Relaxed structures from a DFT study of interstitial B in SiC (P63mc)

They can include metastable forms and reference structures, such as a clean host or a free molecule. Learned potentials proposed many of the starting structures, and made any amorphous part.

A periodic cell (BC92Si92, charge +1), relaxed in r2SCAN:
185
Lattice="1.5389 7.9964 10.0772 10.7724 7.9964 0 -9.2335 10.6619 0" pbc="T T T"
Si -1.544 7.997 0.001
Si 1.538 7.997 0.004
Si 4.62 7.997 0
Si -0.001 10.665 0.005
Si 3.081 10.665 0.007
Si 6.163 10.663 0.003
Si -1.547 13.329 0.005
Si 1.537 13.334 0.008
Si 4.619 13.334 0.008
Si 3.077 16.003 0.003
C 1.538 2.712 1.838
C -6.117 10.64 1.84
C 1.498 18.637 1.839
C -0.003 5.341 1.882
C 3.079 5.341 1.881
C -4.61 7.99 1.885
C -1.54 8.002 1.887
C 1.539 8.002 1.889
C 4.616 8.003 1.885
C 7.684 7.996 1.884
C 9.257 10.649 1.883
C -3.072 10.662 1.885
C 0.005 10.668 1.889
C 3.083 10.669 1.89
C 6.165 10.666 1.889
C -4.642 13.316 1.883
C -1.55 13.324 1.891
C 1.538 13.338 1.893
C 4.619 13.338 1.893
C 7.703 13.322 1.887
C -3.086 15.99 1.887
C -0.01 15.988 1.886
C 3.077 16.022 1.888
Si -1.528 4.427 2.506
Si 1.538 4.458 2.491
Si -3.073 7.101 2.514
Si -0.003 7.114 2.514
Si 3.08 7.114 2.514
Si 6.148 7.107 2.513
Si 10.841 9.734 2.479
Si -4.606 9.767 2.494
Si -1.534 9.779 2.516
Si 1.543 9.779 2.519
Si 4.625 9.779 2.518
Si 7.713 9.775 2.507
Si -6.227 12.4 2.479
Si -3.1 12.439 2.509
Si -0.004 12.447 2.518
Si 3.079 12.448 2.519
Si 6.159 12.444 2.516
Si -4.629 15.09 2.505
Si -1.548 15.1 2.514
Si 1.545 15.125 2.51
Si 4.609 15.124 2.51
Si -0.014 17.765 2.493
Si 3.077 17.854 2.48
B 3.079 19.547 3.983
C 1.538 4.47 4.401
C -0.001 7.115 4.41
C 3.079 7.116 4.409
C -4.593 9.76 4.404
C -1.533 9.778 4.41
C 1.544 9.781 4.411
C 4.627 9.78 4.411
C 7.719 9.768 4.409
C -6.235 12.394 4.406
C -3.107 12.433 4.412
C 6.158 12.448 4.41
C 9.253 12.419 4.409
C -0.005 12.451 4.412
C 3.077 12.452 4.412
C -4.637 15.085 4.408
C -1.55 15.1 4.41
C 1.543 15.134 4.412
C 4.61 15.133 4.412
C 7.704 15.095 4.41
C -3.088 17.763 4.409
C -0.026 17.757 4.403
C 3.077 17.863 4.407
C 1.616 20.39 4.405
Si -0.007 5.348 5.038
Si -1.537 8 5.036
Si 1.539 8.004 5.035
Si 4.615 8.004 5.034
Si -3.061 10.661 5.04
Si 0.006 10.67 5.034
Si 3.084 10.671 5.034
Si 6.165 10.67 5.032
Si -1.551 13.327 5.037
Si 1.54 13.34 5.036
Si 4.615 13.338 5.035
Si 7.701 13.319 5.036
Si -6.151 16.011 5.036
Si -3.087 15.985 5.036
Si -0.016 15.98 5.039
Si 6.17 15.978 5.039
Si -1.56 18.655 5.037
Si 9.234 10.661 5.056
Si -4.622 13.327 5.057
Si 3.077 15.998 5.056
Si 1.438 18.604 5.122
Si 4.715 18.602 5.124
Si 3.075 21.439 5.122
C 1.539 8.001 6.92
C -3.078 10.663 6.927
C 0 10.668 6.918
C 3.081 10.669 6.918
C 6.162 10.665 6.917
C -4.627 13.324 6.933
C -1.544 13.327 6.923
C 1.538 13.337 6.921
C 4.619 13.336 6.92
C 7.699 13.327 6.923
C 10.771 13.329 6.924
C -6.158 15.994 6.92
C -3.083 15.99 6.921
C -0.004 15.994 6.925
C 3.077 16.006 6.933
C 6.158 15.994 6.926
C 9.234 15.995 6.922
C -4.616 18.661 6.919
C -1.541 18.657 6.923
C 0.008 21.32 6.932
C 1.531 18.657 6.957
C 4.623 18.657 6.959
C 3.076 21.333 6.957
Si -0.001 8.891 7.549
Si 3.078 8.891 7.548
Si 1.538 11.556 7.546
Si 4.622 11.556 7.545
Si -3.08 19.552 7.55
Si -1.536 11.551 7.558
Si 7.692 11.554 7.558
Si -3.077 14.217 7.559
Si -0.005 14.215 7.556
Si 3.079 14.215 7.556
Si 6.16 14.215 7.556
Si 9.232 14.22 7.559
Si -7.695 16.887 7.552
Si -4.618 16.885 7.551
Si -1.546 16.88 7.558
Si 1.531 16.869 7.577
Si 4.624 16.869 7.578
Si 7.699 16.881 7.559
Si 3.077 19.549 7.575
Si -0.018 19.55 7.577
Si 6.172 19.551 7.581
Si 1.527 22.227 7.579
Si 4.625 22.228 7.579
C 3.078 8.889 9.44
C -1.536 11.551 9.449
C 1.535 11.558 9.434
C 4.622 11.557 9.434
C -0.001 14.22 9.448
C 3.077 14.221 9.448
C 6.156 14.219 9.448
C -4.618 16.877 9.438
C -1.542 16.882 9.45
C 10.767 16.887 9.437
C -3.074 19.552 9.437
C -1.541 22.212 9.45
C 3.076 24.874 9.439
C -3.077 14.214 9.451
C 9.231 14.217 9.452
C 1.537 16.883 9.459
C 4.617 16.883 9.46
C 7.694 16.884 9.451
C -0.003 19.547 9.458
C 3.079 19.551 9.457
C 6.16 19.551 9.463
C 1.534 22.214 9.461
C 4.617 22.217 9.461
Si 1.529 7.995 10.046
Si 3.078 10.678 10.044
Si -4.608 18.655 10.047
Si 0.005 10.663 10.073
Si -1.536 13.326 10.075
Si 1.537 13.33 10.069
Si 4.618 13.329 10.068
Si 7.691 13.327 10.075
Si -3.08 15.992 10.072
Si 9.233 15.996 10.07
Si -1.545 18.659 10.074
Si -3.083 21.325 10.074
Si 1.537 23.994 10.075

A periodic cell (BC92Si92, charge -1), relaxed in r2SCAN:
185
Lattice="1.5389 7.9964 10.0772 10.7724 7.9964 0 -9.2335 10.6619 0" pbc="T T T"
B 1.863 18.466 1.643
C 1.517 2.641 1.888
C 0.003 5.331 1.881
C 3.077 5.328 1.875
C -4.598 7.993 1.879
C -1.527 7.999 1.872
C 1.533 7.999 1.868
C 4.585 7.999 1.87
C 7.611 7.999 1.859
C 6.161 10.649 1.88
C -6.027 10.667 1.869
C -3.027 10.666 1.871
C 0.018 10.665 1.865
C 3.08 10.664 1.868
C 9.188 10.729 1.86
C -4.621 13.327 1.885
C -1.534 13.33 1.872
C 1.54 13.331 1.874
C 4.642 13.289 1.876
C 7.682 13.345 1.876
C 3.142 15.88 1.869
C -3.08 15.992 1.882
C 0.012 16.026 1.888
Si 1.544 4.439 2.513
Si -1.563 4.481 2.508
Si -3.068 7.115 2.506
Si 0.004 7.11 2.504
Si 3.062 7.109 2.503
Si 6.105 7.109 2.506
Si -4.544 9.773 2.511
Si -1.51 9.777 2.502
Si 1.546 9.776 2.498
Si 4.615 9.775 2.503
Si 7.702 9.764 2.523
Si -6.155 12.425 2.528
Si -3.071 12.439 2.508
Si 0.006 12.439 2.502
Si 3.082 12.438 2.503
Si 6.166 12.418 2.511
Si 4.658 15.048 2.513
Si -4.616 15.101 2.511
Si -1.532 15.101 2.511
Si 1.553 15.11 2.523
Si 3.324 17.628 2.502
Si 10.677 9.967 2.653
Si -0.214 17.756 2.652
C 1.147 18.886 2.832
C 1.554 4.473 4.404
C -0.003 7.114 4.395
C 3.07 7.118 4.396
C -4.594 9.772 4.403
C -1.527 9.774 4.396
C 1.544 9.777 4.392
C 4.617 9.777 4.398
C 7.706 9.766 4.423
C -6.162 12.44 4.421
C -3.079 12.429 4.402
C 0.003 12.438 4.397
C 3.08 12.442 4.397
C 6.161 12.434 4.407
C 9.212 12.471 4.402
C -4.616 15.101 4.402
C -1.554 15.074 4.405
C 1.536 15.107 4.418
C 4.631 15.085 4.406
C 7.694 15.113 4.399
C 3.152 17.727 4.383
C -3.112 17.768 4.4
C -0.149 17.668 4.531
C 1.551 20.618 4.532
Si 1.499 18.682 4.724
Si -0.005 5.337 5.018
Si -1.54 7.999 5.019
Si 1.534 8.002 5.016
Si 4.606 8 5.018
Si -3.067 10.656 5.025
Si 0.007 10.664 5.017
Si 3.08 10.669 5.015
Si 6.161 10.658 5.029
Si -4.616 13.322 5.027
Si -1.543 13.312 5.027
Si 1.541 13.329 5.026
Si 4.622 13.32 5.03
Si 7.687 13.343 5.031
Si -6.145 16.005 5.019
Si -3.08 15.989 5.027
Si 3.091 15.99 5.032
Si 6.159 15.994 5.027
Si 4.625 18.648 5.032
Si 9.221 10.709 5.078
Si -0.031 15.947 5.08
Si -1.583 18.645 5.076
Si 3.1 21.376 5.081
C 1.54 18.66 6.844
C 1.539 7.997 6.902
C -3.075 10.66 6.912
C 0.002 10.667 6.902
C 3.08 10.671 6.898
C 6.153 10.666 6.92
C -4.607 13.326 6.915
C -1.535 13.32 6.917
C 1.541 13.323 6.917
C 4.616 13.325 6.92
C 7.687 13.332 6.922
C 10.766 13.323 6.901
C -6.138 15.992 6.902
C -3.073 15.992 6.917
C 3.08 15.987 6.917
C 6.152 15.995 6.916
C 9.227 15.99 6.903
C -4.609 18.661 6.902
C -1.554 18.665 6.948
C 4.623 18.66 6.916
C -0.001 15.967 6.952
C -0.015 21.339 6.951
C 3.099 21.34 6.951
Si -0.014 8.892 7.518
Si 3.094 8.895 7.508
Si -1.54 11.547 7.543
Si 1.541 11.548 7.54
Si 4.614 11.551 7.549
Si -3.071 14.214 7.545
Si 3.076 14.218 7.548
Si 6.151 14.22 7.548
Si 9.233 14.215 7.54
Si -7.69 16.861 7.505
Si -4.61 16.887 7.543
Si 1.539 16.906 7.515
Si 4.611 16.885 7.542
Si 7.691 16.882 7.54
Si 0.023 19.537 7.522
Si 3.059 19.537 7.516
Si 6.156 19.545 7.544
Si 7.687 11.555 7.565
Si 0.004 14.204 7.563
Si -1.534 16.881 7.554
Si -3.077 19.555 7.558
Si 1.541 22.215 7.556
Si 4.633 22.213 7.557
C 3.119 8.902 9.379
C 1.54 11.545 9.437
C 4.61 11.549 9.448
C -1.542 11.551 9.435
C -3.073 14.217 9.439
C 3.076 14.212 9.442
C 6.153 14.217 9.443
C 9.235 14.216 9.437
C -4.61 16.883 9.441
C -1.536 16.881 9.447
C 1.541 16.882 9.428
C 4.614 16.881 9.435
C 7.689 16.88 9.432
C 10.748 16.893 9.4
C 3.083 19.548 9.429
C 6.163 19.543 9.438
C -3.067 19.554 9.444
C 0.011 19.55 9.431
C 4.635 22.203 9.442
C 3.087 24.833 9.376
C 0.003 14.206 9.453
C -1.545 22.219 9.455
C 1.541 22.222 9.452
Si 1.554 7.986 9.877
Si 1.547 18.659 10.049
Si 3.07 10.65 10.068
Si -0.003 10.666 10.06
Si -1.54 13.326 10.067
Si 1.541 13.32 10.07
Si 4.615 13.326 10.066
Si 7.694 13.332 10.071
Si -3.071 15.993 10.07
Si 0.007 15.993 10.059
Si 3.074 15.994 10.055
Si 6.149 15.996 10.061
Si 9.226 15.991 10.058
Si -4.599 18.662 10.063
Si -1.522 18.663 10.059
Si 4.618 18.661 10.054
Si 7.697 18.653 10.067
Si -3.081 21.325 10.075
Si 0.002 21.325 10.06
Si 3.084 21.324 10.06
Si 6.168 21.315 10.067
Si 1.547 24.003 10.067
Si 4.629 23.975 10.062

A periodic cell (BC92Si92, atomic moments summing to 0.5 μB), relaxed in r2SCAN:
185
Lattice="1.5389 7.9964 10.0772 10.7724 7.9964 0 -9.2335 10.6619 0" pbc="T T T"
B 1.934 18.438 1.503
C 1.517 2.64 1.887
C -0.001 5.332 1.883
C 3.075 5.327 1.878
C -4.609 7.998 1.882
C -1.536 7.998 1.878
C 1.53 7.999 1.874
C 4.582 7.999 1.874
C 7.61 7.996 1.876
C -6.047 10.669 1.876
C -3.036 10.665 1.877
C 0.013 10.666 1.877
C 3.077 10.665 1.875
C 6.154 10.655 1.882
C 9.189 10.729 1.877
C -4.622 13.325 1.885
C -1.537 13.33 1.878
C 1.537 13.335 1.879
C 4.634 13.298 1.877
C 7.677 13.348 1.878
C 3.126 15.902 1.876
C -3.083 15.993 1.882
C 0.007 16.023 1.889
Si 1.542 4.443 2.511
Si -1.57 4.485 2.508
Si -3.079 7.116 2.509
Si -0.002 7.111 2.506
Si 3.059 7.109 2.505
Si 6.1 7.109 2.508
Si -4.553 9.775 2.514
Si -1.516 9.775 2.508
Si 1.543 9.776 2.504
Si 4.611 9.776 2.506
Si 7.686 9.772 2.522
Si -6.155 12.431 2.529
Si -3.073 12.438 2.512
Si 0.004 12.441 2.508
Si 3.079 12.441 2.506
Si 6.159 12.425 2.513
Si -4.617 15.099 2.509
Si -1.54 15.099 2.513
Si 1.546 15.109 2.526
Si 4.649 15.055 2.515
Si 3.315 17.638 2.531
C 1.105 18.903 2.534
Si 10.695 9.97 2.654
Si -0.213 17.734 2.655
C 1.544 4.455 4.404
C -0.004 7.111 4.398
C 3.072 7.112 4.397
C -4.607 9.774 4.407
C -1.534 9.774 4.402
C 1.54 9.776 4.397
C 4.616 9.776 4.4
C 7.699 9.768 4.421
C -6.162 12.443 4.421
C -3.079 12.434 4.406
C 0 12.442 4.401
C 3.076 12.447 4.397
C 6.154 12.436 4.408
C 9.214 12.456 4.402
C -4.615 15.1 4.4
C -1.547 15.09 4.409
C 1.533 15.11 4.42
C 4.621 15.097 4.409
C 7.689 15.11 4.402
C -3.098 17.767 4.401
C 3.105 17.756 4.403
C -0.089 17.713 4.519
C 1.541 20.54 4.518
Si 1.514 18.672 4.939
Si -0.01 5.332 5.014
Si -1.543 7.997 5.02
Si 1.534 7.999 5.015
Si 4.611 7.996 5.016
Si -3.072 10.66 5.032
Si 0.002 10.666 5.02
Si 3.077 10.672 5.012
Si 6.154 10.661 5.033
Si -4.615 13.325 5.032
Si -1.542 13.319 5.031
Si 1.538 13.329 5.031
Si 4.616 13.324 5.033
Si 7.685 13.337 5.032
Si -6.146 15.997 5.015
Si -3.082 15.991 5.029
Si 3.08 15.988 5.042
Si 6.155 15.995 5.032
Si 4.624 18.66 5.042
Si 9.213 10.695 5.076
Si -0.021 15.961 5.081
Si -1.576 18.654 5.076
Si 3.093 21.358 5.079
C 1.541 7.995 6.906
C -3.075 10.659 6.918
C 0 10.668 6.905
C 3.078 10.678 6.89
C 6.151 10.665 6.923
C -4.61 13.325 6.919
C -1.537 13.324 6.921
C 1.539 13.326 6.92
C 4.615 13.329 6.922
C 7.688 13.331 6.922
C 10.759 13.32 6.892
C -6.14 15.985 6.896
C -3.075 15.992 6.919
C 3.078 15.992 6.925
C 6.153 15.995 6.919
C 9.226 15.99 6.904
C -4.604 18.656 6.896
C -1.551 18.663 6.947
C 1.54 18.66 6.887
C 4.62 18.66 6.924
C -0.015 21.336 6.949
C 3.091 21.337 6.95
C -0.002 15.975 6.952
Si -0.018 8.893 7.516
Si 3.107 8.904 7.487
Si -1.54 11.549 7.549
Si 1.539 11.55 7.541
Si 4.613 11.553 7.549
Si -3.074 14.215 7.55
Si 9.231 14.216 7.541
Si -7.693 16.846 7.488
Si -4.614 16.883 7.541
Si 1.538 16.891 7.544
Si 7.692 16.88 7.548
Si 0.007 19.545 7.545
Si 3.072 19.546 7.543
Si 7.684 11.556 7.565
Si 0.001 14.206 7.566
Si 3.075 14.216 7.553
Si 6.152 14.219 7.552
Si -1.54 16.88 7.561
Si 4.615 16.883 7.551
Si 6.16 19.545 7.551
Si -3.078 19.553 7.559
Si 1.537 22.216 7.558
Si 4.631 22.211 7.559
C 3.137 8.916 9.35
C -1.538 11.548 9.443
C 1.539 11.548 9.439
C 4.612 11.551 9.448
C -3.076 14.216 9.443
C 3.075 14.215 9.447
C 6.153 14.217 9.446
C 9.233 14.215 9.439
C -4.615 16.883 9.442
C 1.539 16.885 9.442
C 4.614 16.883 9.443
C 7.695 16.878 9.442
C 10.762 16.886 9.407
C 0.009 19.549 9.441
C 3.079 19.549 9.441
C 6.162 19.541 9.443
C -3.066 19.551 9.447
C 4.631 22.203 9.445
C 3.082 24.812 9.353
C 0.001 14.209 9.455
C -1.538 16.881 9.451
C -1.545 22.215 9.455
C 1.538 22.219 9.453
Si 1.583 7.973 9.766
Si 0.004 10.663 10.067
Si 3.071 10.655 10.06
Si -1.541 13.327 10.07
Si 1.539 13.324 10.072
Si 4.615 13.327 10.068
Si 7.692 13.329 10.071
Si -3.074 15.992 10.071
Si 0.003 15.992 10.068
Si 3.074 15.995 10.064
Si 6.15 15.995 10.065
Si 9.232 15.986 10.066
Si -4.598 18.662 10.058
Si -1.525 18.661 10.067
Si 1.544 18.661 10.067
Si 4.617 18.661 10.064
Si 7.698 18.653 10.07
Si -3.082 21.324 10.075
Si 0 21.325 10.067
Si 3.081 21.327 10.067
Si 6.165 21.314 10.069
Si 1.54 23.999 10.063
Si 4.627 23.974 10.058

A periodic cell (BC92Si92, charge +2, atomic moments summing to 0.5 μB), relaxed in r2SCAN:
185
Lattice="1.5389 7.9964 10.0772 10.7724 7.9964 0 -9.2335 10.6619 0" pbc="T T T"
Si -3.077 5.331 0.001
Si 6.155 5.333 -0.001
Si -1.544 7.996 0.005
Si 1.537 7.995 0.009
Si 4.619 7.996 0.004
Si -3.082 10.661 0
Si -0.002 10.662 0.01
Si 3.079 10.663 0.011
Si 6.16 10.662 0.007
Si -1.544 13.329 0.009
Si 1.537 13.331 0.011
Si 4.619 13.331 0.011
Si -0.002 15.997 0.001
C 1.538 2.685 1.863
C -0.001 5.336 1.886
C 3.077 5.336 1.885
C -4.614 7.994 1.887
C -1.54 8 1.891
C 1.539 8 1.893
C 4.616 8.001 1.889
C 7.689 7.997 1.888
C -6.141 10.654 1.865
C -3.077 10.662 1.889
C 0.003 10.667 1.893
C 3.081 10.667 1.894
C 6.16 10.665 1.894
C 9.236 10.662 1.882
C -4.621 13.328 1.882
C -1.545 13.326 1.895
C 1.538 13.334 1.897
C 4.618 13.334 1.897
C 7.699 13.325 1.89
C -3.083 15.992 1.89
C -0.006 15.992 1.89
C 3.077 15.998 1.887
C 1.522 18.651 1.865
Si -1.534 4.441 2.512
Si 1.538 4.457 2.498
Si -3.074 7.104 2.518
Si -0.001 7.114 2.518
Si 3.079 7.114 2.517
Si 6.149 7.108 2.517
Si -4.607 9.767 2.501
Si -1.535 9.776 2.52
Si 1.542 9.777 2.524
Si 4.621 9.777 2.523
Si 7.699 9.773 2.514
Si 10.784 9.768 2.451
Si -6.17 12.433 2.451
Si -3.086 12.437 2.514
Si -0.003 12.443 2.524
Si 3.079 12.444 2.525
Si 6.158 12.442 2.522
Si -4.623 15.103 2.51
Si -1.546 15.103 2.518
Si 1.537 15.113 2.516
Si 4.618 15.112 2.516
Si -0.013 17.767 2.501
Si 3.076 17.787 2.453
B 3.075 19.548 4.166
C 1.538 4.48 4.404
C -0.001 7.117 4.413
C 3.079 7.117 4.412
C -4.585 9.755 4.407
C -1.531 9.778 4.414
C 1.544 9.781 4.416
C 4.627 9.779 4.416
C 7.719 9.767 4.413
C -6.262 12.379 4.393
C -3.109 12.431 4.414
C 6.157 12.447 4.416
C 9.255 12.419 4.412
C -0.006 12.451 4.417
C 3.077 12.45 4.418
C -4.64 15.085 4.411
C -1.552 15.098 4.413
C 1.543 15.136 4.416
C 4.61 15.134 4.416
C 7.706 15.094 4.414
C -3.091 17.762 4.413
C -0.035 17.753 4.407
C 3.076 17.894 4.394
C 1.643 20.375 4.393
Si -0.009 5.355 5.045
Si -1.537 8.001 5.042
Si 1.54 8.006 5.039
Si 4.614 8.005 5.039
Si -3.054 10.66 5.047
Si 0.008 10.669 5.04
Si 3.083 10.669 5.039
Si 6.162 10.671 5.04
Si -1.55 13.327 5.043
Si 1.54 13.336 5.042
Si 4.614 13.335 5.041
Si 7.7 13.319 5.042
Si -6.148 16.018 5.043
Si -3.087 15.985 5.042
Si -0.02 15.975 5.046
Si 6.174 15.972 5.046
Si -1.567 18.654 5.045
Si 9.227 10.665 5.061
Si -4.615 13.331 5.062
Si 3.077 15.99 5.061
Si 1.414 18.589 5.134
Si 4.738 18.589 5.134
Si 3.076 21.466 5.133
C 1.54 8.003 6.925
C -3.078 10.662 6.931
C 0.001 10.668 6.926
C 3.081 10.669 6.925
C 6.162 10.665 6.924
C -4.632 13.321 6.933
C -1.546 13.326 6.928
C 1.537 13.337 6.926
C 4.619 13.336 6.926
C 7.702 13.327 6.926
C 10.773 13.332 6.929
C -6.158 15.996 6.927
C -3.085 15.99 6.926
C -0.006 15.994 6.93
C 3.076 16.01 6.932
C 6.158 15.993 6.93
C 9.235 15.996 6.927
C -4.617 18.662 6.925
C -1.542 18.657 6.928
C 0.014 21.317 6.931
C 1.528 18.655 6.961
C 4.624 18.655 6.961
C 3.076 21.336 6.96
Si 0 8.891 7.554
Si 3.078 8.892 7.552
Si -1.536 11.551 7.561
Si 1.54 11.556 7.552
Si 4.621 11.556 7.551
Si 7.694 11.555 7.558
Si -3.078 14.217 7.561
Si -0.006 14.214 7.561
Si 3.078 14.214 7.558
Si 6.162 14.214 7.56
Si 9.234 14.223 7.563
Si -7.695 16.891 7.558
Si -4.618 16.887 7.556
Si -1.548 16.879 7.563
Si 1.528 16.866 7.584
Si 4.626 16.866 7.584
Si 7.7 16.88 7.564
Si -0.02 19.549 7.583
Si 3.076 19.549 7.577
Si 6.173 19.548 7.586
Si -3.082 19.55 7.556
Si 1.528 22.23 7.584
Si 4.625 22.23 7.583
C 3.078 8.89 9.447
C 1.537 11.557 9.444
C 4.621 11.556 9.443
C 3.077 14.221 9.45
C -4.618 16.88 9.447
C 10.769 16.887 9.446
C -3.076 19.55 9.446
C 3.077 24.878 9.448
C -1.54 11.553 9.453
C -3.08 14.214 9.452
C -0.003 14.219 9.452
C 6.157 14.218 9.452
C 9.233 14.219 9.456
C -1.543 16.882 9.454
C 1.537 16.881 9.463
C 4.616 16.881 9.464
C 7.693 16.884 9.455
C -0.002 19.548 9.463
C 3.077 19.549 9.457
C 6.158 19.55 9.467
C -1.536 22.213 9.45
C 1.535 22.214 9.465
C 4.617 22.213 9.464
Si 3.078 10.674 10.05
Si 1.533 7.998 10.052
Si 0 10.667 10.065
Si 1.536 13.332 10.072
Si 4.618 13.332 10.071
Si -3.08 15.991 10.074
Si 9.232 15.996 10.073
Si -4.612 18.658 10.052
Si -3.077 21.327 10.065
Si 4.616 23.994 10.072

A periodic cell (BC48Si48, charge +3), relaxed in r2SCAN:
97
Lattice="0 0 10.0772 9.2335 5.3309 0 0 10.6619 0" pbc="T T T"
C 1.539 2.678 1.857
C 4.618 2.667 1.887
C 0 5.337 1.875
C 3.077 5.338 1.876
C 6.149 5.327 1.876
C 9.221 5.323 1.857
C 1.537 7.993 1.888
C 4.622 7.993 1.875
C 7.691 7.997 1.888
C 3.089 10.654 1.857
C 6.16 10.658 1.876
C 7.687 13.323 1.876
Si 0.002 1.773 2.409
Si 3.073 1.774 2.409
Si 1.537 9.776 2.409
Si 4.607 4.447 2.498
Si 7.676 4.432 2.486
Si 1.537 4.461 2.485
Si 3.084 7.111 2.498
Si 6.152 7.097 2.499
Si 4.631 9.762 2.486
Si 7.7 9.778 2.498
Si 6.154 12.429 2.498
Si 9.222 12.442 2.499
B 1.532 0.884 4.28
C 0.147 1.69 4.391
C 2.926 1.689 4.391
C 4.58 4.426 4.397
C 7.641 4.411 4.388
C 1.538 4.5 4.386
C 3.08 7.147 4.397
C 6.183 7.083 4.398
C 4.668 9.743 4.387
C 7.731 9.756 4.397
C 1.538 9.941 4.393
C 6.122 12.416 4.397
C 9.226 12.474 4.398
Si 4.623 2.669 5.043
Si 6.123 5.314 5.04
Si 3.078 5.367 5.04
Si 1.536 7.988 5.043
Si 4.645 7.977 5.039
Si 7.686 7.998 5.043
Si 6.188 10.645 5.039
Si 9.232 10.695 5.039
Si 7.663 13.307 5.04
Si 1.541 2.844 5.135
Si 3.234 10.573 5.135
Si 9.074 15.9 5.138
C 4.594 2.652 6.907
C 0.002 5.34 6.916
C 3.075 5.342 6.916
C 6.146 5.323 6.917
C 1.537 8.022 6.908
C 4.627 7.992 6.916
C 7.717 7.981 6.907
C 6.164 10.654 6.916
C 7.683 13.323 6.917
C 1.539 2.682 6.955
C 9.218 5.321 6.956
C 3.093 10.652 6.955
Si 1.539 6.227 7.549
Si 6.163 8.88 7.549
Si 6.149 3.55 7.551
Si 3.088 3.576 7.57
Si 4.617 6.219 7.557
Si 7.671 6.216 7.571
Si 3.092 8.865 7.57
Si 9.225 8.905 7.57
Si 1.54 11.549 7.557
Si 4.641 11.547 7.57
Si 7.695 11.549 7.557
Si 9.219 14.195 7.572
C 3.084 3.561 9.448
C 6.15 3.551 9.441
C 1.54 6.226 9.441
C 4.617 6.22 9.443
C 7.687 6.221 9.449
C 3.082 8.877 9.448
C 6.163 8.882 9.441
C 9.229 8.891 9.447
C 1.54 11.55 9.44
C 4.627 11.552 9.448
C 7.696 11.55 9.443
C 9.231 14.207 9.449
Si 1.539 2.677 10.039
Si 9.223 5.324 10.04
Si 3.089 10.655 10.039
Si 4.617 2.666 10.062
Si 3.079 5.34 10.063
Si 6.146 5.327 10.064
Si 1.539 7.996 10.062
Si 4.624 7.991 10.063
Si 7.694 7.996 10.062
Si 6.165 10.658 10.064
Si 9.232 10.67 10.063
Si 7.686 13.321 10.064

A periodic cell (BC48Si48, charge -1), relaxed in r2SCAN:
97
Lattice="0 0 10.0772 9.2335 5.3309 0 0 10.6619 0" pbc="T T T"
Si 6.025 5.32 0.005
Si 1.586 8.098 0.044
Si 3.103 10.627 0.031
Si 9.231 10.696 -0.001
Si 7.667 13.405 0.047
Si 8.337 5.066 0.197
B 0.981 10.329 0.26
C 0.069 10.683 1.844
C 1.551 2.668 1.884
C 4.621 2.671 1.887
C 0.005 5.326 1.888
C 3.064 5.328 1.885
C 6.088 5.357 1.907
C 1.555 7.96 1.915
C 4.621 8.002 1.882
C 7.695 7.997 1.874
C 3.161 10.681 1.921
C 6.173 10.657 1.888
C 7.694 13.279 1.922
Si 1.595 9.767 2.411
Si 7.667 15.087 2.418
Si 0.015 1.79 2.493
Si 1.536 4.441 2.515
Si 4.59 4.441 2.525
Si 0.008 7.093 2.531
Si 3.086 7.095 2.523
Si 6.144 7.113 2.518
Si 4.646 9.775 2.528
Si 7.703 9.778 2.512
Si 3.093 12.436 2.524
Si 6.151 12.425 2.529
C -0.001 1.772 4.389
C 3.074 1.776 4.415
C 1.533 4.439 4.415
C 4.603 4.435 4.415
C 7.692 4.443 4.368
C 0.004 7.106 4.423
C 3.088 7.103 4.418
C 6.16 7.109 4.406
C 1.547 9.773 4.373
C 4.629 9.769 4.421
C 7.698 9.779 4.407
C 6.149 12.438 4.422
Si 1.538 2.658 5.037
Si 4.607 2.662 5.039
Si 0 5.334 5.046
Si 3.072 5.329 5.041
Si 6.155 5.325 5.011
Si 1.546 8.009 5.025
Si 4.627 7.994 5.036
Si 7.697 8.001 5.019
Si 0.004 10.653 5.004
Si 3.072 10.655 5.028
Si 6.159 10.664 5.044
Si 7.698 13.338 5.027
C 1.533 2.659 6.931
C 4.603 2.665 6.917
C 3.064 5.336 6.925
C 6.14 5.329 6.899
C 9.221 5.35 6.915
C 1.543 8.011 6.921
C 4.628 7.995 6.914
C 7.694 8.013 6.901
C 3.075 10.662 6.92
C 6.158 10.674 6.928
C 9.231 10.671 6.934
C 7.698 13.345 6.929
Si 6.137 3.555 7.543
Si 7.664 6.241 7.517
Si 0.011 8.917 7.545
Si 3.068 3.556 7.558
Si 1.533 6.239 7.572
Si 4.603 6.222 7.551
Si 3.096 8.886 7.552
Si 6.158 8.898 7.553
Si 9.232 8.89 7.558
Si 1.534 11.54 7.584
Si 4.613 11.553 7.566
Si 7.695 11.569 7.571
C 6.093 3.549 9.418
C 4.547 6.224 9.442
C 7.496 6.337 9.367
C 3.146 8.875 9.425
C 6.157 8.924 9.447
C 3.054 3.557 9.451
C 1.52 6.266 9.462
C 0.052 8.941 9.45
C 9.229 8.898 9.454
C 1.603 11.537 9.469
C 4.633 11.551 9.455
C 7.701 11.598 9.462
Si 1.526 2.642 10.075
Si 4.589 2.654 10.068
Si 3.027 5.345 10.072
Si 4.633 7.999 10.066
Si 7.676 8.041 10.063
Si 6.163 10.693 10.075
